Relaxed surfaces of PoZnAsGa (R3m)

Miller indices refer to the conventional cell with roughly a = 4.2 Å, c = 21.0 Å. A slab's termination, or an adsorbate's site, needn't be the most stable one. Unless it was free, the lattice is the bulk crystal's, which may come from another functional.

A (11-20) slab (7 As, 7 Ga, 7 Po and 7 Zn atoms), relaxed in r2SCAN:
28
Lattice="7.2834 0 0 2.4278 7.0362 0 0 0 26.9153" pbc="T T F"
Po 2.473 6.984 6.688
As 4.925 3.701 7.16
Zn 5.166 1.335 7.511
Ga 2.73 4.496 7.825
Zn 1.1 1.038 8.986
Po 6.01 7.024 9.166
Ga 5.981 4.246 9.312
As 8.393 3.478 9.36
Zn 4.783 1.095 11.316
Po 9.669 6.998 11.257
As 4.799 3.526 11.4
Ga 2.371 4.205 11.422
Zn 1.133 1.043 13.458
As 8.411 3.485 13.458
Ga 6.002 4.239 13.458
Po 6.03 7.009 13.458
As 4.799 3.526 15.515
Ga 2.371 4.205 15.493
Zn 4.783 1.095 15.599
Po 9.669 6.998 15.658
As 8.393 3.478 17.555
Ga 5.981 4.246 17.604
Po 6.01 7.024 17.749
Zn 1.1 1.038 17.929
Ga 2.73 4.496 19.09
Zn 5.166 1.335 19.405
As 4.925 3.701 19.755
Po 2.473 6.984 20.227

A (01-18) slab (7 As, 7 Ga, 7 Po and 7 Zn atoms), relaxed in r2SCAN with the first 12 atoms held:
28
Lattice="4.2051 0 0 0 11.9924 0 0 0 27.4302" pbc="T T F"
Ga 0 4.864 11.423
Po 2.103 9.439 11.531
As 2.103 3.463 11.559
Zn 0 11.085 11.733
Ga 2.103 1.915 13.56
As 0 0.514 13.695
Po 0 6.49 13.667
Zn 2.103 8.136 13.87
Ga 0 10.958 15.697
Po 2.103 3.541 15.804
As 2.103 9.557 15.832
Zn 0 5.187 16.007
Po 2.103 3.409 6.871
As 2.103 9.105 7.309
Zn 0 4.738 7.742
Ga 0 10.246 7.95
Po 0 0.543 9.394
Zn 2.103 2.312 9.364
Ga 2.103 7.716 9.352
As 0 6.378 9.48
As 0 6.728 17.847
Ga 2.103 8.064 17.842
Po 0 0.562 18.011
Zn 2.103 2.304 18.272
Ga 0 4.871 19.43
Zn 0 10.533 19.697
As 2.103 3.81 20.165
Po 2.103 9.114 20.422

A (01-15) slab (6 As, 6 Ga, 6 Po and 6 Zn atoms), relaxed in r2SCAN with the first 10 atoms held:
24
Lattice="4.2051 0 0 2.1025 9.2924 0 0 0 29.6702" pbc="T T F"
As 2.103 5.643 11.49
Zn 4.205 1.43 12.665
Po 4.205 9.074 12.846
Ga 2.103 4.597 13.794
As 4.205 3.264 14.248
Zn 4.205 8.343 15.423
Po 2.103 6.695 15.604
Ga 4.205 2.218 16.551
As 2.103 0.885 17.005
Zn 2.103 5.965 18.18
Po 2.103 4.627 6.892
Zn 4.205 6.077 7.515
As 4.205 8.036 8.887
Ga 2.103 9.258 9.021
Zn 2.103 4.102 9.572
Po 4.205 2.411 10.058
Ga 4.205 6.937 11.183
Po 4.205 4.226 18.448
Ga 4.205 9.273 19.375
As 2.103 7.924 19.592
Zn 4.205 3.403 21.134
Po 2.102 1.662 21.516
Ga 2.102 6.35 21.487
As 4.205 5.48 22.413
